Relaxed crystal structures

KTl (P63/mmc), relaxed in r2SCAN:
{"group": "P6_3/mmc", "cell": {"a": 5.372, "c": 12.522}, "sites": [["K", "4f", "1/3", "2/3", 0.5912], ["Tl", "2b", 0, 0, 0.25], ["Tl", "2c", "1/3", "2/3", 0.25]]}

BaTl (I4/mmm), relaxed in r2SCAN:
{"group": "I4/mmm", "cell": {"a": 8.258, "c": 8.879}, "sites": [["Ba", "4d", 0, 0.5, 0.25], ["Ba", "4e", 0, 0, 0.2085], ["Tl", "8h", 0.2871, 0.2871, 0]]}
